Relaxed structures from a DFT study of an adatom of Si on free-standing monolayer 2H-WSe2

They can include metastable forms and reference structures, such as a clean host or a free molecule. Learned potentials proposed many of the starting structures, and made any amorphous part.

A slab (Se72SiW36, charge -1, net moment 1 μB), relaxed in r2SCAN+rVV10:
109
Lattice="19.7951 0 0 -9.8975 17.143 0 0 0 19" pbc="T T F"
Se -0.007 1.913 6.692
Se 3.306 1.912 6.697
Se 6.596 1.9 6.719
Se 9.898 1.903 6.719
Se 13.196 1.904 6.719
Se 16.497 1.901 6.717
Se -1.649 4.764 6.716
Se 1.65 4.754 6.725
Se 4.948 4.764 6.716
Se 8.247 4.761 6.717
Se 11.547 4.761 6.72
Se 14.846 4.761 6.717
Se -3.298 7.62 6.723
Se 0 7.621 6.721
Se 3.297 7.621 6.721
Se 6.596 7.619 6.722
Se 9.895 7.619 6.717
Se 13.198 7.619 6.718
Se -4.946 10.475 6.717
Se -1.649 10.478 6.724
Se 1.649 10.476 6.728
Se 4.946 10.476 6.723
Se 8.243 10.474 6.716
Se 11.547 10.483 6.724
Se -6.59 13.332 6.699
Se -3.303 13.335 6.728
Se -0.002 13.333 6.725
Se 3.299 13.333 6.724
Se 6.602 13.334 6.727
Se 9.889 13.33 6.702
Se -8.248 16.188 6.733
Se -4.939 16.182 6.685
Se -1.65 16.189 6.722
Se 1.649 16.189 6.726
Se 4.949 16.189 6.721
Se 8.235 16.185 6.682
W 19.744 0.01 8.348
W 3.349 0.006 8.356
W 9.895 0.002 8.386
W 13.199 0.003 8.386
W 1.647 2.828 8.372
W -1.643 2.856 8.376
W 4.943 2.858 8.376
W 8.25 2.857 8.382
W 11.547 2.856 8.384
W 14.845 2.857 8.382
W -0.003 5.716 8.383
W 3.302 5.717 8.384
W 6.598 5.711 8.384
W 9.896 5.715 8.383
W 13.199 5.715 8.383
W 16.495 5.711 8.383
W -4.95 8.573 8.384
W -1.647 8.573 8.388
W 1.649 8.569 8.389
W 4.945 8.572 8.388
W 8.248 8.573 8.384
W 11.547 8.568 8.381
W -6.587 11.442 8.379
W -3.302 11.424 8.388
W -0.002 11.43 8.391
W 3.3 11.43 8.39
W 6.598 11.422 8.386
W 9.884 11.437 8.378
W 11.551 14.248 8.371
W -4.966 14.304 8.383
W -1.65 14.288 8.388
W 1.649 14.283 8.39
W 4.947 14.287 8.387
W 8.263 14.309 8.379
W -3.315 17.129 8.38
W 6.613 17.132 8.379
Se -0.005 1.885 10.045
Se 3.304 1.89 10.045
Se 6.592 1.901 10.041
Se 9.896 1.906 10.05
Se 13.199 1.906 10.05
Se 16.502 1.902 10.042
Se 1.649 4.743 10.036
Se -1.648 4.755 10.046
Se 4.948 4.757 10.048
Se 8.247 4.76 10.048
Se 11.547 4.762 10.048
Se 14.846 4.759 10.049
Se -3.301 7.617 10.048
Se 6.599 7.617 10.048
Se 9.897 7.62 10.048
Se 13.196 7.62 10.048
Se 11.546 10.484 10.037
Se -3.311 13.341 10.046
Se 6.61 13.341 10.043
Se -8.242 16.178 10.045
Se -1.658 16.193 10.05
Se 1.65 16.193 10.05
Se 4.958 16.192 10.048
Se 0 7.615 10.054
Se 3.298 7.616 10.054
Se -4.952 10.477 10.052
Se -1.652 10.477 10.055
Se 1.649 10.475 10.054
Se 4.949 10.476 10.055
Se 8.248 10.476 10.052
Se -6.603 13.342 10.061
Se -0.004 13.335 10.055
Se 3.302 13.335 10.055
Se 9.901 13.337 10.054
Se -4.968 16.191 10.069
Se 8.267 16.196 10.064
Si -8.198 16.013 12.318

A slab (Se72SiW36, charge -1, net moment 3 μB), relaxed in r2SCAN+rVV10:
109
Lattice="19.7951 0 0 -9.8975 17.143 0 0 0 19" pbc="T T F"
Se -0.001 1.913 6.674
Se 3.301 1.913 6.675
Se 6.599 1.904 6.684
Se 9.899 1.904 6.682
Se 13.197 1.905 6.682
Se 16.496 1.904 6.684
Se -1.651 4.765 6.683
Se 1.65 4.76 6.686
Se 4.951 4.764 6.684
Se 8.249 4.762 6.681
Se 11.548 4.762 6.683
Se 14.847 4.762 6.681
Se -3.298 7.619 6.684
Se 0.001 7.62 6.685
Se 3.299 7.62 6.685
Se 6.599 7.619 6.683
Se 9.898 7.619 6.681
Se 13.197 7.619 6.681
Se -4.946 10.475 6.683
Se -1.649 10.476 6.683
Se 1.65 10.476 6.686
Se 4.949 10.476 6.683
Se 8.246 10.475 6.683
Se 11.548 10.476 6.683
Se -6.592 13.328 6.675
Se -3.3 13.334 6.688
Se 0.001 13.333 6.684
Se 3.299 13.333 6.684
Se 6.6 13.334 6.687
Se 9.893 13.328 6.674
Se -8.248 16.192 6.714
Se -4.939 16.188 6.674
Se -1.647 16.191 6.683
Se 1.65 16.189 6.682
Se 4.947 16.19 6.683
Se 8.239 16.188 6.673
W 3.338 0.019 8.34
W 9.901 -0.001 8.345
W 13.194 -0.001 8.345
W 19.756 0.02 8.34
W -1.647 2.858 8.344
W 1.65 2.852 8.346
W 4.947 2.858 8.345
W 8.249 2.859 8.344
W 11.548 2.857 8.344
W 14.846 2.859 8.344
W 0.001 5.714 8.347
W 3.299 5.714 8.347
W 6.602 5.715 8.345
W 9.896 5.715 8.344
W 13.2 5.715 8.344
W 16.493 5.714 8.345
W -4.949 8.57 8.345
W -1.649 8.574 8.347
W 1.65 8.571 8.347
W 4.95 8.574 8.347
W 8.25 8.57 8.345
W 11.548 8.571 8.344
W -6.596 11.429 8.345
W -3.296 11.426 8.347
W -0.002 11.429 8.347
W 3.303 11.429 8.347
W 6.597 11.427 8.347
W 9.896 11.429 8.344
W 11.548 14.245 8.339
W -4.955 14.29 8.347
W -1.647 14.287 8.347
W 1.65 14.287 8.347
W 4.948 14.287 8.347
W 8.255 14.29 8.346
W -3.299 17.139 8.345
W 6.599 17.138 8.344
Se -0.003 1.909 10.014
Se 3.303 1.909 10.014
Se 6.6 1.904 10.006
Se 9.899 1.905 10.006
Se 13.197 1.906 10.006
Se 16.495 1.904 10.005
Se -1.652 4.763 10.007
Se 1.65 4.759 10.008
Se 4.952 4.763 10.007
Se 8.249 4.762 10.008
Se 11.548 4.762 10.005
Se 14.846 4.762 10.008
Se -3.3 7.618 10.008
Se 0 7.619 10.009
Se 3.3 7.619 10.009
Se 6.6 7.619 10.008
Se 9.899 7.619 10.007
Se 13.196 7.619 10.007
Se -4.947 10.475 10.008
Se -1.649 10.476 10.011
Se 1.65 10.476 10.008
Se 4.95 10.476 10.011
Se 8.248 10.475 10.008
Se 11.547 10.475 10.006
Se -6.597 13.328 10.015
Se -3.301 13.334 10.007
Se 0.001 13.334 10.01
Se 3.3 13.334 10.01
Se 6.601 13.334 10.007
Se 9.897 13.328 10.015
Se -8.249 16.192 9.964
Se -4.942 16.191 10.017
Se -1.647 16.192 10.008
Se 1.65 16.19 10.009
Se 4.948 16.192 10.008
Se 8.242 16.191 10.016
Si -8.256 16.199 12.327

A slab (Se72SiW36, charge -1, net moment 1 μB), relaxed in r2SCAN+rVV10:
109
Lattice="19.7951 0 0 -9.8975 17.143 0 0 0 19" pbc="T T F"
Se 0.005 1.93 6.684
Se 3.299 1.925 6.699
Se 6.596 1.914 6.723
Se 9.902 1.915 6.717
Se 13.202 1.916 6.717
Se 16.505 1.918 6.719
Se -1.644 4.774 6.721
Se 1.654 4.77 6.726
Se 4.952 4.777 6.716
Se 8.251 4.776 6.717
Se 11.552 4.775 6.719
Se 14.852 4.775 6.718
Se -3.294 7.632 6.725
Se 0.006 7.63 6.724
Se 3.302 7.631 6.723
Se 6.601 7.632 6.722
Se 9.903 7.632 6.717
Se 13.202 7.631 6.718
Se -4.944 10.489 6.72
Se -1.645 10.489 6.723
Se 1.654 10.488 6.726
Se 4.951 10.488 6.72
Se 8.25 10.488 6.716
Se 11.554 10.491 6.716
Se -6.584 13.337 6.682
Se -3.299 13.348 6.726
Se 0.005 13.343 6.722
Se 3.302 13.343 6.72
Se 6.608 13.349 6.725
Se 9.898 13.336 6.693
Se -8.244 16.204 6.732
Se -4.939 16.198 6.701
Se -1.642 16.2 6.715
Se 1.654 16.2 6.721
Se 4.952 16.201 6.715
Se 8.243 16.205 6.697
W -8.227 14.249 8.349
W 3.333 0.035 8.37
W 9.9 0.011 8.383
W 13.203 0.013 8.383
W 16.502 0.007 8.376
W -0.027 0.054 8.356
W 1.645 2.846 8.382
W -1.625 2.863 8.38
W 4.935 2.873 8.378
W 8.254 2.871 8.38
W 11.552 2.867 8.382
W 14.85 2.871 8.381
W -3.296 5.723 8.385
W 0.002 5.725 8.387
W 3.308 5.726 8.386
W 6.602 5.725 8.383
W 9.9 5.728 8.382
W 13.202 5.727 8.383
W -4.949 8.584 8.385
W -1.642 8.585 8.389
W 1.654 8.582 8.389
W 4.95 8.585 8.387
W 8.255 8.585 8.383
W 11.553 8.583 8.381
W -3.296 11.439 8.386
W 0.002 11.442 8.389
W 3.305 11.442 8.388
W 6.602 11.437 8.383
W 9.9 11.446 8.375
W -6.592 11.458 8.378
W -4.973 14.301 8.379
W -1.641 14.301 8.385
W 1.654 14.295 8.387
W 4.948 14.299 8.383
W 8.278 14.31 8.372
W -3.297 17.14 8.377
Se 6.596 1.913 10.036
Se 9.901 1.916 10.046
Se 13.203 1.917 10.047
Se 16.506 1.913 10.041
Se -1.643 4.766 10.049
Se 1.653 4.761 10.046
Se 8.252 4.773 10.047
Se 11.551 4.774 10.047
Se 14.85 4.772 10.049
Se -3.297 7.631 10.048
Se 6.605 7.631 10.047
Se 9.904 7.633 10.047
Se 13.199 7.632 10.049
Se -4.951 10.495 10.048
Se 8.257 10.493 10.046
Se 11.551 10.495 10.042
Se -3.309 13.352 10.042
Se 6.619 13.354 10.035
Se 9.921 13.35 10.044
Se -8.236 16.216 10.047
Se 1.655 16.204 10.048
Se 4.957 16.204 10.047
Se 8.262 16.215 10.044
Se 0.013 1.901 10.069
Se 3.298 1.909 10.06
Se 4.953 4.771 10.051
Se 0.005 7.628 10.054
Se 3.304 7.629 10.054
Se -1.648 10.491 10.054
Se 1.655 10.489 10.053
Se 4.955 10.49 10.053
Se 0.003 13.346 10.054
Se 3.305 13.346 10.054
Se -6.608 13.359 10.063
Se -4.951 16.205 10.054
Se -1.647 16.204 10.05
Si -8.101 16.349 12.318

A slab (Se72SiW36, charge -1, net moment 1 μB), relaxed in HSE06:
109
Lattice="19.7233 0 0 -9.8616 17.0809 0 0 0 19" pbc="T T F"
Se 0 1.914 6.681
Se 3.284 1.906 6.701
Se 6.568 1.895 6.722
Se 9.862 1.897 6.716
Se 13.15 1.898 6.717
Se 16.441 1.9 6.716
Se -1.643 4.745 6.721
Se 1.643 4.741 6.725
Se 4.929 4.748 6.716
Se 8.217 4.746 6.716
Se 11.506 4.746 6.719
Se 14.794 4.747 6.718
Se -3.286 7.593 6.725
Se 0.001 7.591 6.723
Se 3.285 7.592 6.722
Se 6.573 7.593 6.721
Se 9.863 7.593 6.717
Se 13.151 7.592 6.718
Se -4.93 10.44 6.722
Se -1.644 10.439 6.723
Se 1.643 10.438 6.725
Se 4.928 10.438 6.719
Se 8.216 10.438 6.715
Se 11.508 10.442 6.716
Se -6.562 13.277 6.682
Se -3.291 13.287 6.726
Se -0.001 13.284 6.722
Se 3.286 13.283 6.719
Se 6.58 13.289 6.723
Se 9.857 13.276 6.694
Se -8.218 16.133 6.73
Se -4.926 16.126 6.701
Se -1.642 16.129 6.716
Se 1.643 16.13 6.721
Se 4.929 16.131 6.714
Se 8.207 16.133 6.694
W 19.692 0.046 8.347
W 11.527 14.185 8.346
W 3.317 0.018 8.368
W 9.86 0 8.379
W 13.151 0.001 8.378
W -1.626 2.839 8.375
W 1.633 2.825 8.376
W 8.219 2.848 8.376
W 11.505 2.845 8.378
W 14.793 2.849 8.377
W 4.916 2.852 8.374
W -0.001 5.694 8.383
W 3.291 5.694 8.381
W 6.574 5.693 8.379
W 9.86 5.695 8.378
W 13.15 5.695 8.38
W 16.435 5.692 8.382
W -1.641 8.542 8.385
W 1.643 8.539 8.385
W 4.929 8.542 8.382
W 8.219 8.542 8.378
W 11.507 8.541 8.377
W 14.79 8.541 8.382
W -6.573 11.406 8.376
W -3.288 11.387 8.383
W -0.002 11.388 8.385
W 3.289 11.388 8.384
W 6.573 11.385 8.378
W 9.86 11.391 8.371
W -4.955 14.237 8.376
W -1.641 14.237 8.382
W 1.644 14.232 8.382
W 4.927 14.235 8.378
W 8.239 14.246 8.367
W -3.291 17.067 8.374
W 6.576 17.078 8.37
Se 3.282 1.891 10.049
Se 6.567 1.894 10.029
Se 9.86 1.898 10.039
Se 13.152 1.899 10.039
Se 16.442 1.894 10.034
Se -1.641 4.735 10.04
Se 1.643 4.731 10.036
Se 4.93 4.742 10.042
Se 8.217 4.744 10.039
Se 11.505 4.745 10.039
Se 14.792 4.743 10.042
Se -3.288 7.591 10.042
Se 0 7.588 10.046
Se 3.288 7.59 10.045
Se 6.576 7.592 10.04
Se 9.863 7.594 10.039
Se 13.147 7.593 10.042
Se -4.938 10.446 10.041
Se -1.646 10.441 10.046
Se 1.644 10.439 10.045
Se 4.933 10.44 10.044
Se 8.222 10.443 10.038
Se 11.504 10.446 10.034
Se -3.3 13.292 10.037
Se -0.001 13.287 10.046
Se 3.29 13.287 10.044
Se 6.59 13.295 10.027
Se 9.879 13.29 10.034
Se -8.208 16.14 10.042
Se -4.94 16.133 10.049
Se -1.646 16.133 10.043
Se 1.644 16.134 10.039
Se 4.936 16.134 10.037
Se 8.23 16.146 10.033
Se 0.009 1.879 10.06
Se -6.587 13.302 10.059
Si -8.051 16.244 12.319

A slab (Se72SiW36, charge -2), relaxed in r2SCAN+rVV10:
109
Lattice="19.7951 0 0 -9.8975 17.143 0 0 0 19" pbc="T T F"
Se 0.002 1.914 6.687
Se 3.29 1.9 6.731
Se 6.598 1.903 6.727
Se 9.898 1.903 6.726
Se 13.206 1.9 6.731
Se 16.494 1.914 6.687
Se -1.649 4.75 6.741
Se 1.647 4.762 6.727
Se 4.947 4.762 6.726
Se 8.248 4.762 6.729
Se 11.549 4.762 6.726
Se 14.849 4.762 6.727
Se -3.297 7.62 6.732
Se -0.002 7.62 6.732
Se 3.297 7.62 6.736
Se 6.597 7.62 6.726
Se 9.899 7.62 6.726
Se 13.198 7.62 6.736
Se -4.947 10.478 6.732
Se -1.65 10.476 6.739
Se 1.648 10.478 6.732
Se 4.947 10.478 6.727
Se 8.248 10.487 6.73
Se 11.549 10.478 6.726
Se -6.609 13.339 6.741
Se -3.3 13.331 6.732
Se 0 13.331 6.732
Se 3.31 13.34 6.741
Se 6.591 13.326 6.686
Se 9.904 13.327 6.687
Se -8.239 16.188 6.687
Se -4.95 16.188 6.727
Se -1.65 16.189 6.736
Se 1.65 16.188 6.726
Se 4.94 16.188 6.687
Se 8.248 16.191 6.74
W 0.047 0.027 8.357
W 6.593 0.003 8.394
W 9.903 0.003 8.394
W 16.45 0.028 8.357
W 18.145 2.807 8.382
W 1.625 2.853 8.385
W 4.951 2.859 8.39
W 8.248 2.854 8.392
W 11.544 2.859 8.39
W 14.871 2.853 8.385
W 0.006 5.717 8.395
W 3.299 5.708 8.394
W 6.596 5.716 8.392
W 9.9 5.716 8.392
W 13.197 5.708 8.394
W 16.49 5.717 8.395
W -4.943 8.575 8.399
W -1.65 8.568 8.401
W 1.644 8.575 8.399
W 4.954 8.575 8.394
W 8.248 8.568 8.389
W 11.542 8.575 8.393
W -3.303 11.431 8.401
W 0.003 11.431 8.401
W 3.3 11.422 8.395
W 13.196 11.422 8.395
W 6.59 11.452 8.385
W 9.906 11.452 8.385
W 8.247 14.231 8.357
W -4.943 14.29 8.395
W -1.65 14.279 8.399
W 1.644 14.29 8.395
W 4.992 14.31 8.382
W 11.504 14.311 8.382
W -6.614 17.124 8.385
W 3.315 17.124 8.385
Se 3.287 1.898 10.045
Se 13.209 1.898 10.045
Se -1.649 4.733 10.042
Se 8.248 10.49 10.045
Se -6.623 13.348 10.042
Se 3.324 13.348 10.042
Se -0.005 1.875 10.072
Se 6.595 1.905 10.058
Se 9.9 1.905 10.058
Se 16.501 1.876 10.073
Se 1.646 4.752 10.059
Se 4.948 4.759 10.058
Se 8.248 4.762 10.056
Se 11.548 4.759 10.058
Se 14.85 4.752 10.058
Se -3.298 7.615 10.067
Se -0.001 7.615 10.067
Se 3.302 7.618 10.056
Se 6.6 7.621 10.058
Se 9.896 7.621 10.058
Se 13.194 7.618 10.056
Se -4.952 10.479 10.066
Se -1.65 10.476 10.064
Se 1.653 10.479 10.067
Se 4.956 10.485 10.058
Se 11.54 10.485 10.058
Se -3.303 13.335 10.066
Se 0.004 13.335 10.066
Se 6.621 13.352 10.073
Se 9.875 13.353 10.072
Se -8.276 16.2 10.072
Se -4.96 16.193 10.058
Se -1.65 16.193 10.056
Se 1.66 16.193 10.058
Se 4.977 16.201 10.071
Se 8.248 16.19 10.096
Si 8.252 16.189 12.314

A slab (Se72SiW36, charge -2, net moment 2 μB), relaxed in r2SCAN+rVV10:
109
Lattice="19.7951 0 0 -9.8975 17.143 0 0 0 19" pbc="T T F"
Se 0.007 1.911 6.696
Se 3.299 1.9 6.717
Se 6.6 1.903 6.717
Se 9.899 1.903 6.718
Se 13.199 1.9 6.715
Se 16.492 1.912 6.697
Se -1.649 4.754 6.722
Se 1.649 4.763 6.716
Se 4.949 4.76 6.714
Se 8.249 4.761 6.718
Se 11.549 4.76 6.714
Se 14.85 4.764 6.716
Se -3.297 7.62 6.719
Se 0.001 7.621 6.72
Se 3.298 7.62 6.72
Se 6.598 7.619 6.717
Se 9.901 7.619 6.717
Se 13.2 7.62 6.721
Se -4.947 10.477 6.721
Se -1.648 10.478 6.727
Se 1.65 10.477 6.721
Se 4.948 10.477 6.717
Se 8.249 10.485 6.723
Se 11.551 10.477 6.718
Se -6.604 13.337 6.728
Se -3.3 13.333 6.725
Se 0.003 13.333 6.724
Se 3.306 13.337 6.728
Se 6.593 13.335 6.703
Se 9.906 13.335 6.705
Se -8.236 16.185 6.683
Se -4.948 16.191 6.722
Se -1.649 16.189 6.723
Se 1.651 16.19 6.721
Se 4.939 16.185 6.683
Se 8.249 16.193 6.739
W 0.056 0.008 8.354
W 6.6 0.003 8.382
W 9.898 0.002 8.382
W 16.441 0.007 8.354
W 18.148 2.833 8.371
W 1.646 2.855 8.373
W 4.952 2.858 8.378
W 8.249 2.855 8.38
W 11.549 2.858 8.377
W 14.851 2.855 8.373
W -3.297 5.716 8.38
W 0 5.716 8.38
W 3.303 5.712 8.379
W 6.596 5.713 8.378
W 9.903 5.713 8.378
W 13.196 5.711 8.379
W -4.944 8.573 8.384
W -1.649 8.568 8.385
W 1.649 8.573 8.383
W 4.949 8.573 8.38
W 8.25 8.571 8.377
W 11.548 8.573 8.38
W -6.597 11.425 8.384
W -3.302 11.428 8.387
W 0.006 11.429 8.386
W 3.3 11.424 8.383
W 6.589 11.442 8.376
W 9.909 11.441 8.377
W -8.263 14.311 8.38
W -4.949 14.289 8.385
W -1.648 14.285 8.386
W 1.651 14.288 8.384
W 4.967 14.31 8.38
W 8.247 14.252 8.376
W -6.616 17.13 8.377
W 3.319 17.132 8.377
Se 0.007 1.89 10.041
Se 3.295 1.902 10.037
Se 6.598 1.906 10.043
Se 9.901 1.906 10.042
Se 13.203 1.902 10.037
Se 16.491 1.89 10.04
Se -1.648 4.744 10.033
Se 1.649 4.757 10.039
Se 4.95 4.759 10.042
Se 8.249 4.763 10.039
Se 11.549 4.759 10.042
Se 14.85 4.756 10.039
Se -3.298 7.616 10.048
Se 0.002 7.616 10.047
Se 3.301 7.617 10.041
Se 6.6 7.619 10.039
Se 9.899 7.619 10.04
Se 13.197 7.617 10.041
Se -4.949 10.476 10.05
Se -1.648 10.476 10.046
Se 1.653 10.476 10.049
Se 4.953 10.477 10.044
Se 8.249 10.485 10.032
Se 11.546 10.477 10.045
Se -6.61 13.342 10.039
Se -3.301 13.335 10.048
Se 0.005 13.335 10.048
Se 3.312 13.342 10.038
Se -4.955 16.195 10.043
Se -1.648 16.193 10.045
Se 1.659 16.194 10.042
Se 8.248 16.183 10.047
Se 6.602 13.34 10.056
Se 9.896 13.34 10.054
Se -8.265 16.195 10.066
Se 4.967 16.194 10.066
Si 8.246 16.027 12.317

A slab (Se72SiW36, charge +2), relaxed in HSE06:
109
Lattice="19.7233 0 0 -9.8616 17.0809 0 0 0 19" pbc="T T F"
Se 9.852 1.903 7.131
Se 13.143 1.902 7.115
Se 16.435 1.903 7.13
Se -1.649 4.743 7.13
Se 8.212 4.743 7.131
Se 11.499 4.748 7.111
Se 14.787 4.748 7.111
Se -3.294 7.595 7.115
Se -0.006 7.591 7.122
Se 3.282 7.577 7.135
Se 6.569 7.59 7.123
Se 9.857 7.594 7.115
Se 13.143 7.595 7.111
Se -4.94 10.444 7.131
Se -1.654 10.444 7.123
Se 1.635 10.441 7.122
Se 4.927 10.44 7.121
Se 8.216 10.444 7.122
Se 11.504 10.444 7.131
Se -0.021 13.297 7.135
Se 3.281 13.291 7.122
Se 6.584 13.297 7.135
Se 1.633 16.137 7.123
Se 4.929 16.137 7.122
Se -0.003 1.899 7.16
Se 3.282 1.868 7.249
Se 6.567 1.899 7.161
Se 1.636 4.725 7.16
Se 4.928 4.725 7.16
Se -6.58 13.291 7.161
Se -3.314 13.298 7.161
Se 9.877 13.297 7.16
Se -1.668 16.149 7.161
Se 8.231 16.149 7.16
Se -8.195 16.151 7.249
Se -4.965 16.151 7.249
W 9.866 0.01 8.799
W 13.143 0.006 8.782
W 16.42 0.01 8.798
W 8.223 2.856 8.812
W 11.504 2.855 8.781
W 14.782 2.855 8.78
W 18.064 2.856 8.81
W -0.016 5.702 8.798
W 3.282 5.688 8.814
W 6.579 5.702 8.799
W 9.862 5.698 8.781
W 13.143 5.697 8.774
W 16.424 5.698 8.78
W -1.652 8.542 8.782
W 1.635 8.542 8.787
W 4.928 8.542 8.787
W 8.215 8.542 8.782
W 11.501 8.537 8.781
W 14.785 8.537 8.781
W -3.294 11.378 8.799
W -0.008 11.39 8.788
W 3.282 11.391 8.782
W 6.571 11.389 8.787
W 9.856 11.379 8.799
W 13.143 11.378 8.811
W -1.657 14.242 8.816
W 1.637 14.24 8.788
W 4.926 14.24 8.787
W 8.22 14.242 8.814
W -0.025 0.042 8.852
W 3.282 0.003 8.946
W 6.588 0.042 8.853
W 1.595 2.848 8.852
W 4.969 2.848 8.852
W -8.2 14.201 8.852
W -4.961 14.202 8.853
Se 13.144 1.905 10.444
Se 11.507 4.752 10.443
Se 14.78 4.752 10.442
Se -3.296 7.592 10.444
Se 9.859 7.593 10.445
Se 13.143 7.586 10.443
Se 1.64 10.442 10.447
Se 4.923 10.443 10.447
Se 3.282 13.286 10.447
Se -0.06 1.933 10.521
Se 6.623 1.933 10.522
Se 9.883 1.91 10.461
Se 16.404 1.91 10.459
Se -1.67 4.766 10.459
Se 1.614 4.785 10.481
Se 4.949 4.785 10.481
Se 8.233 4.767 10.46
Se -0.012 7.606 10.452
Se 3.282 7.606 10.456
Se 6.575 7.606 10.452
Se -4.931 10.414 10.46
Se -1.643 10.43 10.453
Se 8.205 10.43 10.452
Se 11.493 10.414 10.46
Se -6.58 13.225 10.522
Se -3.274 13.249 10.482
Se 9.836 13.249 10.481
Se 0.004 13.283 10.457
Se 6.559 13.283 10.456
Se -1.605 16.138 10.482
Se 1.651 16.135 10.453
Se 4.912 16.135 10.452
Se 8.168 16.138 10.481
Se 3.282 2.042 10.556
Se -8.345 16.065 10.556
Se -4.814 16.064 10.558
Si 3.28 0.004 11.889

A slab (Se72SiW36, charge +1, net moment 1 μB), relaxed in HSE06:
109
Lattice="19.7233 0 0 -9.8616 17.0809 0 0 0 19" pbc="T T F"
Se 6.579 1.911 6.938
Se 9.865 1.913 6.925
Se 13.152 1.914 6.922
Se 16.44 1.913 6.931
Se 1.653 4.747 6.942
Se -1.637 4.758 6.93
Se 4.938 4.755 6.937
Se 8.224 4.759 6.931
Se 11.509 4.76 6.925
Se 14.797 4.761 6.924
Se -3.282 7.607 6.926
Se 0.009 7.602 6.929
Se 3.298 7.603 6.934
Se 6.584 7.606 6.937
Se 9.868 7.607 6.938
Se 13.152 7.607 6.931
Se -4.931 10.455 6.938
Se -1.639 10.453 6.928
Se 1.654 10.451 6.929
Se 4.949 10.455 6.942
Se 11.509 10.453 6.948
Se -3.287 13.303 6.938
Se 0.005 13.299 6.926
Se 3.294 13.298 6.929
Se -4.926 16.147 6.948
Se -1.64 16.148 6.931
Se 1.647 16.146 6.924
Se 4.935 16.147 6.931
Se 8.219 16.149 6.943
Se 0.005 1.905 6.95
Se 3.298 1.897 6.955
Se 8.239 10.456 6.955
Se -6.585 13.309 6.967
Se 6.586 13.303 6.951
Se 9.874 13.304 7.002
Se -8.213 16.138 7.002
W 3.325 0.013 8.631
W 6.587 0.014 8.605
W 9.868 0.016 8.588
W 13.149 0.018 8.587
W 16.432 0.02 8.601
W 19.689 0.018 8.625
W -1.645 2.866 8.599
W 1.651 2.852 8.614
W 4.942 2.863 8.606
W 8.227 2.861 8.593
W 11.51 2.862 8.586
W 14.792 2.864 8.587
W -3.283 5.708 8.588
W 0.005 5.706 8.595
W 3.296 5.706 8.599
W 6.583 5.706 8.597
W 9.869 5.705 8.593
W 13.154 5.706 8.588
W 8.225 8.549 8.606
W 11.514 8.549 8.605
W -4.925 8.551 8.593
W -1.637 8.553 8.589
W 1.652 8.553 8.592
W 4.94 8.553 8.599
W -6.57 11.395 8.613
W -3.28 11.4 8.595
W 0.007 11.401 8.589
W 3.294 11.403 8.595
W 6.589 11.404 8.614
W 9.884 11.375 8.631
W -1.635 14.249 8.593
W 1.648 14.249 8.588
W -4.92 14.252 8.613
W 4.928 14.251 8.599
W 8.201 14.28 8.626
W -8.198 14.239 8.661
Se 13.15 1.915 10.249
Se 1.648 16.147 10.25
Se -0.012 1.933 10.274
Se 3.308 1.929 10.279
Se 6.592 1.916 10.264
Se 9.872 1.912 10.252
Se 16.427 1.924 10.257
Se -1.644 4.767 10.256
Se 1.649 4.763 10.262
Se 4.942 4.764 10.263
Se 8.228 4.756 10.257
Se 11.513 4.755 10.252
Se 14.796 4.759 10.25
Se -3.278 7.603 10.252
Se 0.006 7.606 10.253
Se 3.292 7.606 10.259
Se 6.578 7.599 10.263
Se 9.87 7.593 10.264
Se 13.162 7.594 10.257
Se -4.913 10.441 10.261
Se -1.633 10.449 10.252
Se 8.217 10.431 10.279
Se 11.529 10.425 10.286
Se 1.649 10.452 10.253
Se 4.932 10.451 10.262
Se -6.527 13.275 10.291
Se -3.266 13.294 10.261
Se 0.009 13.298 10.252
Se 3.283 13.3 10.256
Se 6.553 13.304 10.274
Se 9.809 13.288 10.301
Se -4.892 16.144 10.286
Se -1.624 16.145 10.257
Se -8.232 16.202 10.301
Se 4.919 16.153 10.257
Se 8.186 16.168 10.294
Si 10.903 14.602 12.078
